Relaxed structures: Ti6Ga2N

In Ti6Ga2N, a fraction x of the Ti atoms was replaced by Hf. Every composition used one cell of 18 atoms with 12 of these sites, and the atoms and the lattice relaxed.

Ti6Ga2N (P4/mmm), relaxed in r2SCAN (VASP):
{"group": "P4/mmm", "cell": {"a": 4.08, "c": 8.023}, "sites": [["Ga", "2h", 0.5, 0.5, 0.2532], ["N", "1a", 0, 0, 0], ["Ti", "2e", 0, 0.5, 0.5], ["Ti", "2f", 0, 0.5, 0], ["Ti", "2g", 0, 0, 0.262]]}

Ti6Ga2N (P4/mmm), relaxed in PBEsol (Quantum ESPRESSO):
{"group": "P4/mmm", "cell": {"a": 4.05, "c": 7.91}, "sites": [["Ga", "2h", 0.5, 0.5, 0.2527], ["N", "1a", 0, 0, 0], ["Ti", "2e", 0, 0.5, 0.5], ["Ti", "2f", 0, 0.5, 0], ["Ti", "2g", 0, 0, 0.2623]]}

Hf3Ti9Ga4N2 (Fmmm), relaxed in PBEsol (Quantum ESPRESSO):
{"group": "Fmmm", "cell": {"a": 8.128, "b": 8.652, "c": 15.658}, "sites": [["Ga", "16m", 0, 0.2477, 0.1215], ["Hf", "4b", 0, 0, 0.5], ["Hf", "8f", 0.25, 0.25, 0.25], ["N", "8d", 0.25, 0, 0.25], ["Ti", "4a", 0, 0, 0], ["Ti", "8e", 0.25, 0.25, 0], ["Ti", "8i", 0, 0, 0.2522], ["Ti", "16n", 0.2418, 0, 0.117]]}

Hf9Ti3Ga4N2 (I4mm), relaxed in PBEsol (Quantum ESPRESSO):
{"group": "I4mm", "cell": {"a": 6.167, "c": 16.046}, "sites": [["Ga", "4b", 0, 0.5, 0.1263], ["Ga", "4b", 0, 0.5, 0.3743], ["Hf", "2a", 0, 0, 0.6325], ["Hf", "8c", 0.247, 0.247, 0.2528], ["Hf", "8c", 0.2494, 0.2494, 0.9984], ["N", "2a", 0, 0, 0.4958], ["N", "2a", 0, 0, 0.9991], ["Ti", "2a", 0, 0, 0.1298], ["Ti", "2a", 0, 0, 0.3682], ["Ti", "2a", 0, 0, 0.8684]]}

Hf6Ga2N (P4/mmm), relaxed in r2SCAN (VASP):
{"group": "P4/mmm", "cell": {"a": 4.36, "c": 8.576}, "sites": [["Ga", "2h", 0.5, 0.5, 0.2524], ["Hf", "2e", 0, 0.5, 0.5], ["Hf", "2f", 0, 0.5, 0], ["Hf", "2g", 0, 0, 0.2601], ["N", "1a", 0, 0, 0]]}

Hf6Ga2N (P4/mmm), relaxed in PBEsol (Quantum ESPRESSO):
{"group": "P4/mmm", "cell": {"a": 4.346, "c": 8.498}, "sites": [["Ga", "2h", 0.5, 0.5, 0.2519], ["Hf", "2e", 0, 0.5, 0.5], ["Hf", "2f", 0, 0.5, 0], ["Hf", "2g", 0, 0, 0.2602], ["N", "1a", 0, 0, 0]]}
